Relaxed surfaces of Sr5Ta6O20 (P-1)

Miller indices refer to the conventional cell with roughly a = 7.9 Å, b = 5.7 Å, c = 19.5 Å, alpha = 97.0°, beta = 84.2°, gamma = 90.0°. A slab's termination, or an adsorbate's site, needn't be the most stable one. Unless it was free, the lattice is the bulk crystal's, which may come from another functional.

A (2-12) slab (160 O, 40 Sr and 48 Ta atoms), relaxed in r2SCAN with the first 122 atoms held:
248
Lattice="13.8149 0 0 -5.4215 19.6052 0 0 0 29.9506" pbc="T T F"
Ta 11.888 3.795 11.923
O -2.144 19.103 11.93
Sr 8.389 3.125 12.046
Ta 4.947 3.803 11.97
O -0.986 7.757 12.031
Sr 1.304 1.4 12.228
O 5.258 16.373 12.243
Ta 4.746 0.721 12.304
O 6.415 5.026 12.344
Ta 11.62 0.729 12.351
O -1.744 16.409 12.394
O 10.555 9.32 12.469
O 4 9.428 12.701
O 5.151 13.397 12.679
O -4.304 17.615 12.698
O 5.995 2.26 12.75
O -1.876 13.458 12.85
O -0.869 5.125 12.873
O 2.995 17.848 12.932
O 12.722 2.307 13.006
Ta 0.361 6.82 13.02
Ta 7.254 6.818 13.037
Sr 10.696 6.772 13.018
Sr 3.789 6.883 13.006
O 1.673 11.067 13.101
O 8.481 11.092 13.227
O 0.427 19.013 13.219
Ta -0.673 14.777 13.333
Ta 6.238 14.765 13.33
O 10.478 4.054 13.352
O 1.578 8.227 13.39
O 7.215 19.045 13.39
Sr 9.574 13.338 13.505
Sr 2.827 13.388 13.611
O 4.066 4.23 13.669
O 8.246 8.285 13.715
O 0.691 16.41 13.743
O 10.293 0.86 13.789
Sr 6.11 11.307 13.847
Sr -0.637 11.357 13.953
O 3.88 1.036 14.106
O 1.722 5.65 14.069
Ta 2.698 9.93 14.128
Ta 9.61 9.917 14.125
O 7.358 16.468 14.068
O 8.51 5.682 14.239
O 0.456 13.603 14.232
O 7.264 13.628 14.357
Sr -1.759 17.923 14.44
Ta 1.682 17.877 14.421
Ta 8.576 17.875 14.438
O 1.637 2.783 14.452
O 5.942 6.847 14.526
Sr 5.148 17.812 14.453
O -3.002 11.237 14.608
O -4.009 19.569 14.585
O 8.364 2.83 14.708
O -0.574 7.08 14.761
O 3.786 11.298 14.779
O 4.937 15.267 14.757
O -1.618 15.375 14.989
O 7.943 0.063 15.115
Ta 2.739 4.361 15.107
O 10.681 8.286 15.064
Sr -0.761 3.69 15.23
Ta 9.613 4.369 15.154
O 3.679 8.322 15.215
Sr 5.97 1.965 15.412
O -3.892 16.938 15.428
Ta 2.47 1.294 15.535
Ta 9.411 1.286 15.489
O 11.08 5.592 15.528
O 2.921 16.974 15.578
O 1.405 9.885 15.653
O 10.66 2.826 15.934
O 8.665 9.993 15.885
O 9.816 13.963 15.863
O 0.362 18.18 15.882
O 2.79 14.024 16.034
O 3.796 5.691 16.057
O 7.66 18.413 16.116
O 3.572 2.872 16.191
Sr 1.546 7.337 16.203
Ta -1.895 7.384 16.221
Ta 5.027 7.385 16.204
Sr 8.454 7.448 16.19
O 6.339 11.633 16.285
O -0.668 11.657 16.411
O 5.092 19.578 16.403
O 1.329 4.619 16.536
Ta -2.911 15.33 16.515
Ta 3.992 15.343 16.518
O 3.487 0.005 16.574
O 6.244 8.792 16.575
Sr 0.425 13.904 16.689
Sr 7.492 13.954 16.796
O 8.731 4.796 16.853
O -0.904 8.85 16.899
O 5.356 16.976 16.927
O 1.143 1.425 16.973
Sr -3.04 11.873 17.031
Sr 4.028 11.922 17.137
O 8.546 1.602 17.29
O 6.387 6.215 17.253
Ta 0.461 10.483 17.309
Ta 7.364 10.496 17.312
O -1.791 17.034 17.252
O -0.639 6.248 17.424
O 5.121 14.169 17.416
O -1.886 14.193 17.542
O 6.302 3.349 17.636
Sr -4.001 18.378 17.637
Ta -0.574 18.441 17.622
Ta 6.348 18.442 17.606
Sr 2.907 18.489 17.624
O 10.607 7.413 17.711
O 6.078 0.53 17.77
O 1.663 11.802 17.793
O -0.786 3.395 17.892
O 4.091 7.646 17.945
O -4.213 15.833 17.942
O 8.452 11.863 17.964
O 7.082 4.452 7.545
O 8.725 0.042 7.652
Sr 6.389 6.783 7.949
O -0.439 4.563 8
O 6.252 1.732 8.107
O 4.238 5.933 8.403
O 8.751 6.884 8.528
O 0.879 18.309 8.52
O 12.814 1.811 8.631
O 7.204 18.604 8.727
Ta 7.309 0.184 8.754
O 1.489 1.571 8.759
Ta 7.147 3.316 8.933
O 1.652 7.163 8.903
Sr 10.52 0.904 8.954
Ta 0.38 3.329 8.981
O 0.894 13.765 8.963
Sr 3.924 1.982 9.093
Ta 0.009 0.257 9.24
O 2.053 4.219 9.291
O 7.227 13.794 9.308
O 6.322 8.721 9.47
Ta 2.938 6.079 9.643
Sr -0.571 6.539 9.559
O -0.597 8.945 9.562
O 8.309 1.881 9.679
O -1.751 17.187 9.762
O 3.901 10.387 9.912
O 10.741 10.481 9.941
O 8.412 4.49 9.984
Ta 9.484 6.162 9.987
O 5.694 3.503 10.124
O -4.119 18.753 10.174
O 10.804 7.552 10.29
Sr 5.114 12.466 10.27
O -4.303 16.042 10.284
O 2.865 18.764 10.333
Sr -1.749 12.556 10.393
Ta 1.76 14.41 10.366
Ta 8.58 14.378 10.359
Sr 1.696 9.239 10.503
O 2.839 16.075 10.471
O 5.543 0.431 10.625
O 3.706 7.689 10.624
O -0.367 3.516 10.72
O 11.033 4.948 10.673
Sr 0.376 17.559 10.7
Ta 5.066 9.203 10.759
Ta -1.899 9.329 10.814
Sr 8.463 9.72 10.79
O 9.717 13.07 10.892
O 13.089 0.535 11.004
O 2.862 13.155 11.046
Ta -2.918 17.409 11.086
O 3.795 5.078 11.233
Sr 7.5 17.45 11.211
O 10.786 2.168 11.313
Ta 3.836 17.524 11.32
O 5.317 18.879 11.31
O 1.265 6.356 11.441
O 6.215 10.662 11.411
O 3.632 2.254 11.584
O 8.615 6.712 11.578
O -0.899 10.734 11.619
O 0.387 14.69 11.618
O 7.658 14.807 11.939
O 6.103 7.825 12.035
O 3.129 15.995 18.233
Sr 10.481 2.797 18.315
Sr 3.904 4.269 18.285
O 1.576 8.937 18.304
Ta 7.305 4.808 18.354
Ta 0.401 4.893 18.413
O 12.474 0.772 18.544
Ta 0.323 1.836 18.547
O 0.837 17.534 18.615
O 8.397 9.007 18.658
O 7.611 17.619 18.729
Ta 6.999 1.853 18.829
O 2.01 6.181 18.819
O 5.962 10.388 18.766
O 1.445 3.323 19.123
O 0.545 14.514 19.068
Ta 9.691 7.857 19.239
O -0.538 10.492 19.154
O 7.372 14.431 19.2
O 5.026 18.507 19.211
O -1.588 18.843 19.246
O 8.258 3.418 19.321
Sr 6.149 7.646 19.294
Ta 2.662 7.921 19.413
O 8.619 6.404 19.501
O 1.271 0.59 19.619
O 5.992 5.279 19.593
Sr -0.495 7.689 19.584
O -3.194 11.667 19.697
Sr -1.827 15.587 19.735
Sr 5.052 15.208 19.78
Ta 8.551 15.823 19.778
Ta 1.606 15.888 19.806
O 8.19 0.594 19.92
O -0.49 5.387 19.926
O 3.84 11.945 19.917
O 5.793 1.853 20.146
Sr 1.509 12.606 20.197
O -3.751 17.3 20.209
O 11.024 8.706 20.399
O 4.223 8.876 20.43
Ta -1.946 10.569 20.393
Ta 5.03 10.643 20.355
Sr 8.43 12.574 20.359
O 9.701 14.625 20.599
O 2.727 14.65 20.659
Ta 3.917 18.916 20.66
O 1.552 8.011 20.833
O 2.843 17.439 20.835
Sr 0.264 18.934 20.905
Ta -3.188 18.97 20.94
O 0.244 16.408 20.951
O 7.252 16.376 21.013
Sr 7.268 18.757 21.095
O 6.365 11.223 21.422
O -1.229 11.298 21.826
O -1.736 18.998 22.018
O 5.04 19.342 21.995
O -4.522 19.248 22.119
